Relaxed structures from a DFT study of N on Mo's site in free-standing monolayer MoSi2N4

They can include metastable forms and reference structures, such as a clean host or a free molecule. Learned potentials proposed many of the starting structures, and made any amorphous part.

A slab (Mo35N145Si72, net moment 1 μB), relaxed in r2SCAN+rVV10:
252
Lattice="17.3378 0 0 -8.6689 15.015 0 0 0 23" pbc="T T F"
N 15.901 0.82 8.045
N 1.476 0.852 7.957
N 11.561 3.333 8.05
N 10.114 5.84 8.049
N 13.003 5.834 8.05
N -2.895 8.339 8.05
N 8.667 8.346 8.05
N 11.554 8.344 8.05
N 1.433 10.837 8.048
N 4.322 10.836 8.047
N 2.876 13.34 8.047
N 5.752 13.331 8.008
N 8.661 13.361 8.046
N 4.346 0.836 8.052
N 7.229 0.835 8.053
N 10.118 0.832 8.054
N 13.012 0.829 8.064
N 0.003 3.324 8.075
N 2.897 3.346 8.052
N 5.785 3.34 8.054
N 8.673 3.337 8.051
N 14.453 3.324 8.061
N -1.445 5.827 8.059
N 1.443 5.831 8.06
N 4.338 5.843 8.053
N 7.226 5.842 8.051
N -0.007 8.335 8.051
N 2.884 8.336 8.052
N 5.78 8.346 8.054
N -1.454 10.842 8.051
N -4.345 10.85 8.059
N 7.224 10.854 8.064
N 10.105 10.854 8.061
N -2.898 13.35 8.06
N -0.007 13.344 8.052
N -5.789 13.355 8.075
Si 0.022 1.645 8.462
Si 2.908 1.679 8.541
Si 8.675 1.669 8.549
Si 7.231 4.175 8.549
Si 10.118 4.171 8.546
Si 13.006 4.164 8.547
Si -2.892 6.669 8.547
Si 5.783 6.679 8.549
Si 8.671 6.677 8.546
Si 11.558 6.673 8.545
Si -4.339 9.176 8.547
Si -1.45 9.173 8.547
Si 1.438 9.171 8.547
Si 4.329 9.173 8.549
Si 10.109 9.181 8.546
Si -0.008 11.675 8.547
Si 2.878 11.672 8.543
Si 5.763 11.676 8.546
Si -7.233 14.212 8.462
Si 1.439 14.178 8.549
Si 4.325 14.168 8.546
Si 5.79 1.673 8.551
Si 11.565 1.664 8.55
Si 14.46 1.656 8.568
Si -1.448 4.161 8.56
Si 1.453 4.168 8.564
Si 4.343 4.178 8.551
Si -0.002 6.668 8.551
Si 2.89 6.671 8.55
Si 7.224 9.184 8.55
Si -5.789 11.68 8.56
Si -2.896 11.679 8.551
Si 8.664 11.695 8.568
Si -4.333 14.19 8.564
Si -1.447 14.182 8.55
Si 7.189 14.16 8.568
N 0.142 1.52 10.236
N -7.282 14.379 10.236
N 14.502 1.64 10.299
N 2.917 1.685 10.278
N 5.788 1.673 10.286
N 8.675 1.671 10.283
N 11.569 1.666 10.283
N -1.425 4.147 10.292
N 1.451 4.163 10.296
N 4.343 4.177 10.286
N 7.232 4.175 10.283
N 10.121 4.172 10.28
N 13.014 4.161 10.28
N -2.888 6.67 10.28
N 0.001 6.669 10.283
N 2.891 6.671 10.284
N 5.784 6.677 10.283
N 8.673 6.68 10.28
N 11.561 6.675 10.279
N -4.337 9.18 10.28
N -1.449 9.174 10.281
N 1.438 9.171 10.281
N 4.329 9.17 10.283
N 7.227 9.186 10.283
N 10.11 9.19 10.279
N -5.79 11.708 10.292
N -2.893 11.681 10.283
N -0.008 11.676 10.281
N 2.871 11.668 10.277
N 5.75 11.662 10.282
N 8.671 11.739 10.299
N 7.091 14.104 10.264
N -4.338 14.19 10.297
N -1.447 14.183 10.284
N 1.437 14.179 10.283
N 4.306 14.164 10.282
N 0.625 0.36 10.918
Mo 5.785 0.006 11.531
Mo 8.668 0.001 11.527
Mo 11.551 -0.001 11.526
Mo 4.347 2.51 11.528
Mo 7.233 2.508 11.528
Mo 10.124 2.503 11.526
Mo 13.028 2.488 11.523
Mo -2.885 4.997 11.521
Mo 0.007 5.005 11.531
Mo 2.897 5.007 11.531
Mo 5.788 5.01 11.528
Mo 8.677 5.01 11.525
Mo 11.567 5.003 11.523
Mo -4.333 7.508 11.522
Mo -1.445 7.505 11.525
Mo 1.444 7.505 11.528
Mo 4.335 7.507 11.527
Mo 7.23 7.516 11.526
Mo 10.116 7.516 11.523
Mo -5.784 10.019 11.521
Mo -2.892 10.011 11.525
Mo -0.006 10.007 11.526
Mo 2.88 10.004 11.527
Mo 5.774 10.004 11.526
Mo 8.669 10.039 11.523
Mo -4.331 12.519 11.531
Mo -1.448 12.513 11.528
Mo 1.435 12.508 11.527
Mo 4.306 12.496 11.527
Mo 7.174 12.547 11.529
Mo 5.784 14.955 11.529
Mo 2.892 0.012 11.553
Mo -1.391 2.486 11.558
Mo 1.456 2.499 11.553
Mo -7.212 12.567 11.558
N 2.893 1.67 12.784
N 5.787 1.675 12.774
N 8.676 1.671 12.77
N 11.57 1.668 12.767
N 14.491 1.658 12.766
N -0.014 1.82 12.796
N -1.44 4.173 12.768
N 1.458 4.177 12.778
N 4.344 4.175 12.774
N 7.233 4.176 12.772
N 10.123 4.173 12.768
N 13.014 4.162 12.765
N -2.89 6.669 12.765
N 0 6.672 12.771
N 2.892 6.674 12.772
N 5.786 6.678 12.77
N 8.675 6.68 12.768
N 11.561 6.675 12.766
N -4.338 9.178 12.765
N -1.449 9.174 12.769
N 1.439 9.172 12.772
N 4.33 9.171 12.77
N 7.229 9.186 12.767
N 10.111 9.189 12.765
N -5.775 11.681 12.768
N -2.891 11.679 12.772
N -0.007 11.675 12.772
N 2.872 11.668 12.775
N 5.752 11.663 12.771
N 8.681 11.721 12.766
N -7.099 14.092 12.796
N 7.104 14.111 12.768
N -4.323 14.189 12.778
N -1.444 14.183 12.772
N 1.439 14.18 12.77
N 4.307 14.165 12.771
Si 0.001 1.676 14.492
Si 2.888 1.667 14.524
Si 5.784 1.671 14.51
Si 8.675 1.67 14.505
Si 11.567 1.666 14.501
Si 14.463 1.659 14.503
Si -1.435 4.167 14.515
Si 1.443 4.171 14.521
Si 4.339 4.174 14.51
Si 7.23 4.175 14.507
Si 10.12 4.172 14.504
Si 13.01 4.166 14.501
Si -2.89 6.671 14.5
Si 0 6.673 14.508
Si 2.891 6.675 14.507
Si 5.783 6.678 14.505
Si 8.673 6.679 14.504
Si 11.56 6.674 14.501
Si -4.337 9.177 14.5
Si -1.448 9.174 14.505
Si 1.442 9.174 14.507
Si 4.333 9.177 14.505
Si 7.226 9.184 14.501
Si 10.113 9.184 14.501
Si -5.778 11.689 14.515
Si -2.89 11.679 14.508
Si -0.003 11.677 14.507
Si 2.884 11.675 14.511
Si 5.771 11.683 14.509
Si 8.668 11.697 14.503
Si -7.217 14.179 14.492
Si -4.335 14.18 14.522
Si -1.443 14.182 14.507
Si 1.445 14.179 14.506
Si 4.334 14.172 14.509
Si 7.213 14.175 14.471
N 1.446 0.835 14.994
N 4.34 0.837 15.007
N 7.229 0.836 15.001
N 10.119 0.834 14.998
N 13.01 0.832 14.991
N 15.901 0.827 14.992
N 2.895 3.34 15.007
N 5.785 3.34 15.003
N 8.675 3.339 15
N 11.564 3.336 14.997
N 14.454 3.332 14.995
N 0.004 3.351 15.042
N -1.446 5.84 14.997
N 1.447 5.843 15.002
N 4.338 5.843 15.001
N 7.229 5.843 15
N 10.116 5.841 14.998
N 13.004 5.837 14.994
N -2.893 8.34 14.995
N -0.003 8.341 15.001
N 2.888 8.342 15.001
N 5.782 8.347 14.998
N 8.671 8.347 14.997
N 11.556 8.344 14.994
N -4.335 10.843 14.997
N -1.448 10.842 15.001
N 1.439 10.841 15.005
N 4.328 10.84 15.005
N 7.225 10.852 14.99
N 10.112 10.852 14.994
N -5.765 13.344 15.043
N -2.885 13.347 15.003
N -0.001 13.346 15.002
N 2.883 13.343 15.005
N 5.766 13.339 15.029
N 8.666 13.358 14.992

A slab (Mo35N145Si72, net moment 1 μB), relaxed in r2SCAN+rVV10:
252
Lattice="17.3378 0 0 -8.6689 15.015 0 0 0 23" pbc="T T F"
N 4.331 0.83 8.033
N 7.224 0.833 8.025
N 10.114 0.832 8.027
N 13.003 0.827 8.03
N 2.888 3.329 8.032
N 5.779 3.334 8.025
N 8.668 3.336 8.025
N 11.557 3.334 8.025
N 14.446 3.327 8.031
N -1.444 5.831 8.017
N 1.438 5.827 8.021
N 4.333 5.836 8.025
N 7.224 5.838 8.025
N 10.113 5.839 8.025
N 13.002 5.837 8.024
N -2.889 8.339 8.021
N -0.002 8.337 8.02
N 2.885 8.334 8.021
N 5.779 8.34 8.027
N 8.668 8.343 8.026
N 11.557 8.342 8.027
N -4.328 10.839 8.022
N -1.442 10.841 8.02
N 1.441 10.839 8.02
N 4.325 10.832 8.021
N 7.225 10.847 8.038
N 10.113 10.847 8.036
N -5.762 13.334 7.991
N -2.882 13.343 8.022
N 0.001 13.345 8.025
N 2.884 13.341 8.028
N 5.754 13.324 7.976
N 8.672 13.347 8.035
N 1.435 0.82 8.079
N 15.89 0.808 8.076
N -0.004 3.287 8.113
Si 2.888 1.659 8.534
Si 5.779 1.665 8.521
Si 8.669 1.667 8.521
Si 11.559 1.665 8.522
Si 14.442 1.657 8.538
Si -1.455 4.165 8.523
Si 1.447 4.161 8.526
Si 4.336 4.168 8.522
Si 7.224 4.17 8.521
Si 10.112 4.171 8.52
Si 12.999 4.169 8.52
Si -2.891 6.673 8.515
Si -0.002 6.671 8.516
Si 2.887 6.668 8.516
Si 5.779 6.673 8.521
Si 8.668 6.675 8.521
Si 11.556 6.675 8.522
Si -4.334 9.175 8.52
Si -1.445 9.175 8.517
Si 1.443 9.172 8.517
Si 4.33 9.169 8.52
Si 7.224 9.179 8.524
Si 10.112 9.18 8.524
Si -5.772 11.678 8.518
Si -2.886 11.675 8.516
Si 0 11.676 8.519
Si 2.885 11.672 8.517
Si 5.768 11.671 8.516
Si 8.67 11.687 8.541
Si 7.203 14.136 8.54
Si -4.332 14.17 8.518
Si -1.442 14.179 8.521
Si 1.444 14.178 8.523
Si 4.334 14.167 8.519
Si -0.012 1.608 8.582
Si -7.208 14.151 8.562
N 7.086 14.052 10.229
N 2.888 1.675 10.268
N 5.787 1.669 10.255
N 8.672 1.67 10.255
N 11.562 1.672 10.256
N 14.454 1.664 10.266
N -1.47 4.229 10.253
N 1.459 4.207 10.258
N 4.341 4.174 10.257
N 7.226 4.173 10.255
N 10.112 4.174 10.255
N 12.994 4.178 10.255
N -2.898 6.692 10.251
N -0.002 6.688 10.252
N 2.891 6.681 10.252
N 5.781 6.676 10.256
N 8.668 6.678 10.256
N 11.553 6.68 10.256
N -4.334 9.179 10.255
N -1.444 9.179 10.253
N 1.442 9.177 10.253
N 4.329 9.17 10.255
N 7.227 9.183 10.258
N 10.108 9.186 10.258
N -5.756 11.671 10.257
N -2.877 11.675 10.251
N 0.001 11.677 10.254
N 2.878 11.673 10.252
N 5.747 11.657 10.258
N 8.675 11.728 10.273
N -7.105 14.122 10.256
N -4.309 14.174 10.256
N -1.436 14.181 10.256
N 1.447 14.182 10.257
N 4.327 14.177 10.261
N 0.007 1.699 10.385
Mo 5.792 0.002 11.5
Mo 8.674 0.001 11.5
Mo 11.561 0.003 11.5
N -0.431 0.834 11.5
Mo 4.347 2.5 11.5
Mo 7.229 2.505 11.5
Mo 10.115 2.506 11.5
Mo 13.003 2.508 11.5
Mo -1.47 2.62 11.5
Mo 1.5 2.58 11.5
Mo -0.007 5.039 11.5
Mo 2.901 5.027 11.5
Mo 5.785 5.009 11.5
Mo 8.669 5.009 11.5
Mo 11.551 5.011 11.5
Mo 14.424 5.042 11.5
Mo -4.341 7.519 11.5
Mo -1.448 7.52 11.5
Mo 1.445 7.516 11.5
Mo 4.335 7.509 11.5
Mo 7.226 7.514 11.5
Mo 10.109 7.516 11.5
Mo -5.779 10.011 11.5
Mo -2.886 10.012 11.5
Mo 0 10.012 11.5
Mo 2.884 10.008 11.5
Mo 5.773 10 11.5
Mo 8.668 10.037 11.5
Mo -4.311 12.505 11.5
Mo -1.438 12.511 11.5
Mo 1.442 12.511 11.5
Mo 4.312 12.503 11.5
Mo 7.167 12.545 11.5
Mo -7.176 12.556 11.5
Mo -5.776 14.978 11.5
Mo 5.81 14.984 11.5
N 0.007 1.699 12.615
N 2.888 1.675 12.733
N 5.787 1.669 12.746
N 8.672 1.67 12.745
N 11.562 1.672 12.744
N 14.454 1.664 12.734
N -1.47 4.229 12.747
N 1.459 4.207 12.743
N 4.341 4.174 12.744
N 7.226 4.173 12.745
N 10.112 4.174 12.745
N 12.994 4.178 12.745
N -2.898 6.692 12.749
N -0.002 6.688 12.749
N 2.891 6.681 12.748
N 5.781 6.676 12.744
N 8.668 6.678 12.744
N 11.553 6.68 12.744
N -4.334 9.179 12.745
N -1.444 9.179 12.748
N 1.442 9.177 12.747
N 4.329 9.17 12.745
N 7.227 9.183 12.743
N 10.108 9.186 12.742
N -5.756 11.671 12.743
N -2.877 11.675 12.749
N 0.001 11.677 12.747
N 2.878 11.673 12.748
N 5.747 11.657 12.742
N 8.675 11.728 12.727
N -7.105 14.122 12.744
N -4.309 14.174 12.744
N -1.436 14.181 12.745
N 1.447 14.182 12.743
N 4.327 14.177 12.739
N 7.086 14.052 12.771
Si -0.012 1.608 14.418
Si -7.208 14.151 14.438
Si 2.888 1.659 14.466
Si 5.779 1.665 14.48
Si 8.669 1.667 14.479
Si 11.558 1.665 14.479
Si 14.442 1.657 14.463
Si -1.455 4.165 14.478
Si 1.447 4.162 14.474
Si 4.336 4.168 14.478
Si 7.224 4.17 14.479
Si 10.112 4.171 14.48
Si 12.999 4.169 14.48
Si -2.891 6.673 14.485
Si -0.002 6.671 14.485
Si 2.887 6.668 14.484
Si 5.779 6.673 14.479
Si 8.668 6.675 14.479
Si 11.556 6.675 14.479
Si -4.334 9.175 14.48
Si -1.445 9.175 14.483
Si 1.443 9.173 14.483
Si 4.33 9.169 14.48
Si 7.224 9.179 14.476
Si 10.112 9.18 14.476
Si -5.772 11.678 14.483
Si -2.886 11.675 14.484
Si 0 11.676 14.482
Si 2.885 11.672 14.483
Si 5.768 11.671 14.484
Si 8.67 11.687 14.459
Si 7.203 14.136 14.46
Si -4.332 14.17 14.482
Si -1.442 14.179 14.479
Si 1.444 14.178 14.477
Si 4.334 14.167 14.481
N 1.435 0.82 14.921
N 15.89 0.808 14.924
N -0.004 3.287 14.887
N 4.331 0.83 14.968
N 7.225 0.833 14.975
N 10.114 0.832 14.973
N 13.003 0.827 14.97
N 2.888 3.329 14.969
N 5.779 3.334 14.975
N 8.668 3.336 14.976
N 11.557 3.334 14.976
N 14.446 3.327 14.969
N -1.444 5.831 14.983
N 1.438 5.827 14.98
N 4.333 5.836 14.975
N 7.224 5.838 14.975
N 10.113 5.839 14.975
N 13.002 5.837 14.976
N -2.889 8.339 14.98
N -0.002 8.337 14.98
N 2.885 8.334 14.979
N 5.779 8.34 14.973
N 8.668 8.343 14.974
N 11.557 8.342 14.973
N -4.328 10.839 14.978
N -1.442 10.841 14.98
N 1.441 10.839 14.98
N 4.325 10.832 14.979
N 7.225 10.847 14.962
N 10.113 10.847 14.964
N -5.762 13.334 15.009
N -2.882 13.343 14.978
N 0.001 13.345 14.975
N 2.884 13.341 14.972
N 5.754 13.324 15.024
N 8.672 13.347 14.965

A slab (Mo35N145Si72, charge +1), relaxed in HSE06:
252
Lattice="17.2989 0 0 -8.6494 14.9813 0 0 0 23" pbc="T T F"
N 1.48 0.855 7.963
N 5.734 13.298 8.026
N 4.342 0.836 8.068
N 7.217 0.834 8.074
N 10.099 0.831 8.078
N 12.988 0.827 8.096
N 15.87 0.816 8.07
N 0.006 3.319 8.091
N 2.895 3.343 8.069
N 5.775 3.334 8.074
N 8.656 3.331 8.072
N 11.538 3.325 8.072
N 14.423 3.312 8.089
N -1.441 5.815 8.078
N 1.442 5.82 8.079
N 4.331 5.833 8.074
N 7.213 5.831 8.072
N 10.093 5.827 8.07
N 12.975 5.82 8.071
N -2.888 8.32 8.07
N -0.005 8.317 8.071
N 2.879 8.319 8.074
N 5.769 8.33 8.077
N 8.648 8.33 8.071
N 11.528 8.327 8.071
N -4.334 10.826 8.077
N -1.449 10.818 8.071
N 1.431 10.814 8.069
N 4.313 10.812 8.074
N 7.21 10.835 8.095
N 10.08 10.834 8.088
N -5.772 13.327 8.091
N -2.888 13.32 8.079
N -0.005 13.315 8.074
N 2.871 13.311 8.074
N 8.642 13.336 8.069
Si 0.03 1.644 8.461
Si 2.91 1.68 8.543
Si -7.211 14.185 8.461
Si 14.432 1.65 8.591
Si 5.783 1.671 8.565
Si 8.659 1.667 8.566
Si 11.541 1.662 8.57
Si -1.443 4.154 8.57
Si 1.454 4.162 8.575
Si 4.339 4.172 8.565
Si 7.218 4.167 8.564
Si 10.097 4.162 8.562
Si 12.977 4.154 8.563
Si -2.885 6.655 8.562
Si -0.001 6.655 8.565
Si 2.886 6.658 8.566
Si 5.773 6.665 8.566
Si 8.653 6.663 8.562
Si 11.533 6.659 8.56
Si -4.329 9.156 8.561
Si -1.446 9.153 8.562
Si 1.436 9.151 8.563
Si 4.32 9.151 8.568
Si 7.21 9.164 8.569
Si 10.086 9.161 8.562
Si -0.007 11.65 8.563
Si 2.871 11.645 8.562
Si 5.749 11.649 8.564
Si -5.773 11.655 8.569
Si -2.886 11.653 8.564
Si 8.645 11.674 8.59
Si 1.436 14.147 8.568
Si 4.314 14.135 8.564
Si 7.168 14.125 8.572
Si -4.318 14.16 8.574
Si -1.44 14.151 8.565
N 0.16 1.517 10.241
N -7.256 14.362 10.24
N 14.487 1.617 10.331
N 2.922 1.687 10.286
N 5.78 1.671 10.302
N 8.659 1.669 10.303
N 11.549 1.664 10.305
N -1.416 4.141 10.306
N 12.986 4.148 10.299
N 1.453 4.154 10.311
N 4.337 4.17 10.303
N 7.219 4.168 10.301
N 10.101 4.162 10.299
N -2.881 6.654 10.298
N 0.002 6.655 10.3
N 2.887 6.656 10.302
N 5.775 6.664 10.302
N 8.655 6.666 10.299
N 11.536 6.66 10.297
N 1.435 9.149 10.3
N 4.32 9.149 10.304
N -4.327 9.159 10.297
N -1.445 9.153 10.298
N 7.215 9.17 10.305
N 10.085 9.172 10.298
N -0.008 11.65 10.3
N 2.862 11.64 10.299
N 5.73 11.633 10.309
N -5.771 11.684 10.305
N -2.885 11.656 10.3
N 8.644 11.737 10.33
N 7.033 14.047 10.272
N 1.433 14.148 10.304
N 4.29 14.127 10.309
N -4.326 14.163 10.311
N -1.442 14.153 10.302
N 0.642 0.371 10.904
Mo 2.893 0.026 11.547
Mo 5.775 0.008 11.534
Mo 8.649 0.003 11.533
Mo 11.522 -0.001 11.535
Mo 1.469 2.492 11.547
Mo 4.344 2.508 11.53
Mo 7.22 2.504 11.533
Mo 10.104 2.499 11.532
Mo 13.006 2.48 11.532
Mo -2.88 4.986 11.524
Mo 0.011 4.996 11.532
Mo 2.894 4.997 11.534
Mo 5.779 5.001 11.533
Mo 8.66 5 11.531
Mo 11.543 4.992 11.528
Mo -4.324 7.491 11.526
Mo -1.441 7.489 11.529
Mo 1.442 7.487 11.532
Mo 4.327 7.489 11.533
Mo 7.216 7.501 11.532
Mo 10.094 7.5 11.528
Mo -5.771 9.994 11.523
Mo -2.885 9.989 11.529
Mo -0.006 9.984 11.531
Mo 2.872 9.98 11.534
Mo 5.76 9.978 11.535
Mo 8.651 10.024 11.531
Mo -4.317 12.493 11.531
Mo -1.444 12.486 11.532
Mo 1.429 12.479 11.534
Mo 4.287 12.463 11.538
Mo 7.136 12.516 11.539
Mo 5.758 14.903 11.54
Mo -1.37 2.504 11.568
Mo -7.166 12.543 11.567
N 14.472 1.646 12.759
N 2.896 1.672 12.771
N 5.777 1.672 12.765
N 8.659 1.669 12.763
N 11.548 1.666 12.761
N -0.038 1.823 12.78
N -1.435 4.169 12.757
N 1.459 4.162 12.765
N 4.337 4.167 12.765
N 7.22 4.168 12.764
N 10.102 4.164 12.761
N 12.987 4.151 12.757
N -2.883 6.653 12.755
N 0 6.656 12.762
N 2.887 6.657 12.763
N 5.775 6.664 12.763
N 8.657 6.667 12.761
N 11.537 6.661 12.757
N 1.434 9.149 12.764
N 4.32 9.148 12.764
N -4.329 9.158 12.754
N -1.446 9.153 12.76
N 7.217 9.168 12.76
N 10.088 9.171 12.756
N -0.009 11.649 12.764
N 2.86 11.639 12.77
N 5.731 11.633 12.765
N -5.756 11.654 12.756
N -2.885 11.653 12.761
N 8.662 11.71 12.758
N -7.09 14.037 12.779
N 1.433 14.148 12.764
N 4.29 14.128 12.766
N 7.039 14.052 12.787
N -4.315 14.164 12.765
N -1.441 14.153 12.763
Si -0.006 1.668 14.492
Si 2.885 1.666 14.514
Si 5.773 1.669 14.504
Si 8.655 1.667 14.5
Si 11.539 1.663 14.498
Si 14.428 1.653 14.501
Si -1.434 4.159 14.51
Si 1.443 4.161 14.511
Si 4.331 4.165 14.504
Si 7.215 4.166 14.501
Si 10.097 4.163 14.499
Si 12.979 4.157 14.496
Si -2.885 6.656 14.493
Si 0 6.657 14.5
Si 2.885 6.658 14.501
Si 5.771 6.662 14.5
Si 8.654 6.663 14.499
Si 11.533 6.659 14.495
Si -4.328 9.155 14.493
Si -1.446 9.153 14.498
Si 1.437 9.152 14.502
Si 4.321 9.152 14.501
Si 7.209 9.161 14.498
Si 10.09 9.162 14.495
Si -0.006 11.65 14.502
Si 2.872 11.646 14.509
Si -5.764 11.66 14.509
Si -2.884 11.652 14.5
Si 5.752 11.652 14.512
Si 8.646 11.669 14.499
Si -7.208 14.142 14.491
Si 1.437 14.148 14.501
Si 4.317 14.137 14.513
Si 7.182 14.134 14.49
Si -4.324 14.151 14.51
Si -1.441 14.151 14.501
N 1.438 0.83 14.964
N 4.329 0.836 14.994
N 7.212 0.834 14.99
N 10.096 0.832 14.988
N 12.98 0.828 14.981
N 15.863 0.82 14.987
N 0.004 3.337 15.018
N 2.888 3.331 14.994
N 5.773 3.333 14.992
N 8.656 3.331 14.99
N 11.538 3.328 14.988
N 14.422 3.322 14.982
N -1.444 5.825 14.985
N 1.442 5.827 14.989
N 4.329 5.829 14.991
N 7.213 5.83 14.99
N 10.094 5.828 14.988
N 12.975 5.823 14.982
N -2.888 8.32 14.983
N -0.006 8.32 14.99
N 2.88 8.321 14.991
N 5.769 8.327 14.988
N 8.651 8.329 14.987
N 11.53 8.325 14.982
N -4.327 10.819 14.984
N -1.447 10.817 14.99
N 1.431 10.814 14.996
N 4.314 10.813 14.996
N 7.207 10.827 14.98
N 10.088 10.829 14.98
N -5.758 13.316 15.017
N -2.882 13.317 14.988
N -0.004 13.315 14.991
N 2.871 13.311 14.996
N 5.741 13.303 15.037
N 8.641 13.328 14.986
